Relaxed structures: Mn4Co8GaSi3

One point defect at a time was put into Mn4Co8GaSi3: Co vacancy (site 3 of 4); Co vacancy (site 4 of 4). The perfect cell has 48 atoms. Its lattice was held, and the atoms relaxed.

Mn4Co8GaSi3 (R-3m), spin-polarized, relaxed in PBEsol:
{"group": "R-3m", "cell": {"a": 3.943, "c": 38.645}, "sites": [["Co", "6c", 0, 0, 0.0642], ["Co", "6c", 0, 0, 0.1875], ["Co", "6c", 0, 0, 0.3109], ["Co", "6c", 0, 0, 0.4379], ["Ga", "3a", 0, 0, 0], ["Mn", "6c", 0, 0, 0.1254], ["Mn", "6c", 0, 0, 0.375], ["Si", "3b", 0, 0, 0.5], ["Si", "6c", 0, 0, 0.2498]]}

Mn4Co8GaSi3 (R-3m), spin-polarized, relaxed in r2SCAN:
{"group": "R-3m", "cell": {"a": 3.962, "c": 38.839}, "sites": [["Co", "6c", 0, 0, 0.0642], ["Co", "6c", 0, 0, 0.1875], ["Co", "6c", 0, 0, 0.3109], ["Co", "6c", 0, 0, 0.438], ["Ga", "3a", 0, 0, 0], ["Mn", "6c", 0, 0, 0.1254], ["Mn", "6c", 0, 0, 0.3751], ["Si", "3b", 0, 0, 0.5], ["Si", "6c", 0, 0, 0.2498]]}

A neutral Co vacancy (site 3 of 4) in Mn4Co8GaSi3 (R-3m), 48-atom cell, spin-polarized, relaxed in PBEsol:
47
Lattice="-5.9149 -3.4149 0 -5.9149 3.4149 0 1.9716 -1.1383 -12.8817" pbc="T T T"
Co -3.999 -0.032 -11.991
Co 0.055 -0.032 -11.992
Co -7.886 0.064 -11.991
Mn -1.972 1.139 -11.385
Mn -3.943 -2.277 -11.276
Mn -5.914 1.139 -11.276
Co -5.929 -1.146 -10.417
Co -1.972 -1.122 -10.417
Co -3.93 2.269 -10.411
Si -7.886 0.005 -9.655
Si -3.948 -0.003 -9.655
Si 0.004 -0.002 -9.655
Co -1.973 1.139 -8.872
Co -3.943 -2.278 -8.845
Co -5.914 1.139 -8.845
Mn -5.92 -1.141 -8.048
Mn -1.972 -1.133 -8.048
Mn -3.938 2.274 -8.035
Co -7.883 0.005 -7.247
Co -3.946 -0.005 -7.247
Co -0.001 0 -7.247
Si -3.943 -2.284 -6.435
Si -5.908 1.142 -6.435
Si -1.978 1.142 -6.45
Co -5.916 -1.139 -5.641
Co -1.972 -1.137 -5.641
Co -3.942 2.276 -5.611
Mn -7.879 0.005 -4.843
Mn -3.944 -0.009 -4.843
Mn -0.007 0.004 -4.843
Co -3.943 -2.295 -4.032
Co -5.899 1.147 -4.032
Co -1.987 1.147 -4.036
Si -5.916 -1.139 -3.225
Si -1.972 -1.137 -3.225
Si -3.943 2.276 -3.135
Co -3.944 -0.063 -2.491
Co -7.832 0.032 -2.491
Co -0.054 0.031 -2.491
Mn -3.943 -2.396 -1.568
Mn -5.812 1.198 -1.568
Mn -2.074 1.198 -1.57
Co -5.915 -1.139 -0.855
Co -1.971 -1.138 -0.855
Ga -7.971 -0.049 -0.035
Ga -3.943 0.097 -0.035
Ga -5.831 3.366 -0.033

A neutral Co vacancy (site 3 of 4) in Mn4Co8GaSi3 (R-3m), 48-atom cell, spin-polarized, relaxed in r2SCAN:
47
Lattice="-5.9426 -3.431 0 -5.9426 3.431 0 1.9809 -1.1437 -12.9464" pbc="T T T"
Co -7.923 0.028 -12.062
Co -3.986 -0.014 -12.062
Co 0.024 -0.014 -12.062
Mn -3.961 -2.288 -11.323
Mn -5.942 1.144 -11.323
Mn -1.981 1.144 -11.314
Co -5.945 -1.145 -10.466
Co -1.981 -1.141 -10.466
Co -3.959 2.286 -10.464
Si -7.923 0.003 -9.692
Si -3.964 -0.002 -9.692
Si 0.003 -0.002 -9.692
Co -3.962 -2.288 -8.883
Co -5.942 1.144 -8.883
Co -1.981 1.144 -8.879
Mn -5.942 -1.144 -8.077
Mn -1.981 -1.144 -8.077
Mn -3.962 2.287 -8.073
Co -7.923 0.001 -7.28
Co -3.962 -0.001 -7.28
Co 0 0 -7.279
Si -3.962 -2.29 -6.472
Si -5.941 1.145 -6.472
Si -1.983 1.145 -6.473
Co -5.943 -1.144 -5.666
Co -1.981 -1.144 -5.666
Co -3.962 2.287 -5.655
Mn -7.921 0.002 -4.874
Mn -3.962 -0.003 -4.874
Mn -0.003 0.002 -4.874
Co -3.962 -2.297 -4.062
Co -5.935 1.148 -4.062
Co -1.989 1.148 -4.063
Si -5.943 -1.144 -3.249
Si -1.981 -1.144 -3.249
Si -3.962 2.287 -3.216
Co -7.885 0.023 -2.504
Co -3.962 -0.045 -2.504
Co -0.038 0.022 -2.504
Mn -3.962 -2.37 -1.613
Mn -5.871 1.185 -1.613
Mn -2.053 1.185 -1.613
Co -5.943 -1.144 -0.862
Co -1.981 -1.144 -0.862
Ga -7.965 -0.024 -0.03
Ga -3.962 0.048 -0.03
Ga -5.901 3.407 -0.029

A neutral Co vacancy (site 4 of 4) in Mn4Co8GaSi3 (R-3m), 48-atom cell, spin-polarized, relaxed in PBEsol:
47
Lattice="-5.9149 -3.4149 0 -5.9149 3.4149 0 1.9716 -1.1383 -12.8817" pbc="T T T"
Ga -9.85 -1.134 -12.877
Ga -5.915 -1.147 -12.877
Ga -1.979 -1.134 -12.876
Co -7.865 0.012 -11.999
Co -3.965 0.012 -12.002
Co 0 -0.025 -11.999
Mn -3.943 -2.276 -11.28
Mn -1.972 1.138 -11.28
Mn -5.915 1.138 -11.071
Co -5.915 -1.198 -10.42
Co -9.807 -1.108 -10.42
Co -2.022 -1.109 -10.417
Si -7.856 0.018 -9.628
Si -3.974 0.018 -9.63
Si 0 -0.035 -9.628
Co -3.943 -2.276 -8.838
Co -1.972 1.138 -8.838
Mn -1.82 -1.226 -8.094
Mn -5.915 -0.962 -8.097
Mn -4.096 2.188 -8.097
Co -5.914 -3.329 -7.242
Co -7.96 -0.044 -7.242
Co -3.87 -0.042 -7.242
Si -5.916 1.139 -6.492
Si -3.942 -2.276 -6.449
Si -1.972 1.137 -6.449
Co -5.915 -1.122 -5.653
Co -3.957 2.269 -5.653
Co -1.958 -1.146 -5.646
Mn -5.914 -3.405 -4.852
Mn -7.894 -0.006 -4.852
Mn -3.936 -0.004 -4.852
Co -5.918 1.14 -4.062
Co -3.94 -2.275 -4.038
Co -1.971 1.135 -4.038
Si -5.915 -1.132 -3.242
Si -1.966 -1.142 -3.212
Si -3.949 2.273 -3.242
Co -5.91 -3.409 -2.481
Co -7.889 -0.007 -2.481
Co -3.945 0.001 -2.481
Mn -3.934 -2.271 -1.599
Mn -5.924 1.144 -1.608
Mn -1.971 1.127 -1.599
Co -5.915 -1.138 -0.873
Co -3.944 2.276 -0.873
Co -1.971 -1.139 -0.825

A neutral Co vacancy (site 4 of 4) in Mn4Co8GaSi3 (R-3m), 48-atom cell, spin-polarized, relaxed in r2SCAN:
47
Lattice="-5.9426 -3.431 0 -5.9426 3.431 0 1.9809 -1.1437 -12.9464" pbc="T T T"
Ga -9.902 -1.142 -12.941
Ga -5.942 -1.147 -12.941
Ga -1.983 -1.142 -12.941
Co -7.908 0.009 -12.064
Co -3.977 0.009 -12.064
Co 0 -0.018 -12.064
Mn -3.962 -2.287 -11.33
Mn -1.981 1.143 -11.33
Mn -5.942 1.144 -11.135
Co -5.943 -1.196 -10.471
Co -9.859 -1.118 -10.471
Co -2.026 -1.118 -10.47
Si -7.908 0.009 -9.679
Si -3.978 0.009 -9.681
Si 0 -0.019 -9.679
Co -3.962 -2.287 -8.881
Co -1.981 1.144 -8.881
Mn -1.838 -1.226 -8.13
Mn -5.943 -0.978 -8.132
Mn -4.105 2.205 -8.132
Co -5.942 -3.359 -7.276
Co -7.986 -0.036 -7.276
Co -3.9 -0.036 -7.275
Si -3.961 -2.287 -6.487
Si -5.943 1.144 -6.509
Si -1.981 1.143 -6.487
Co -5.943 -1.131 -5.68
Co -1.97 -1.15 -5.676
Co -3.973 2.281 -5.68
Mn -5.942 -3.423 -4.877
Mn -7.93 -0.004 -4.877
Mn -3.955 -0.004 -4.877
Co -3.96 -2.287 -4.064
Co -5.944 1.145 -4.079
Co -1.981 1.142 -4.064
Si -5.943 -1.139 -3.253
Si -3.966 2.285 -3.253
Si -1.977 -1.146 -3.233
Co -5.94 -3.428 -2.494
Co -7.925 -0.003 -2.494
Co -3.963 0.001 -2.494
Mn -3.956 -2.284 -1.615
Mn -5.948 1.147 -1.62
Mn -1.981 1.137 -1.615
Co -5.942 -1.143 -0.869
Co -3.962 2.287 -0.869
Co -1.98 -1.144 -0.839
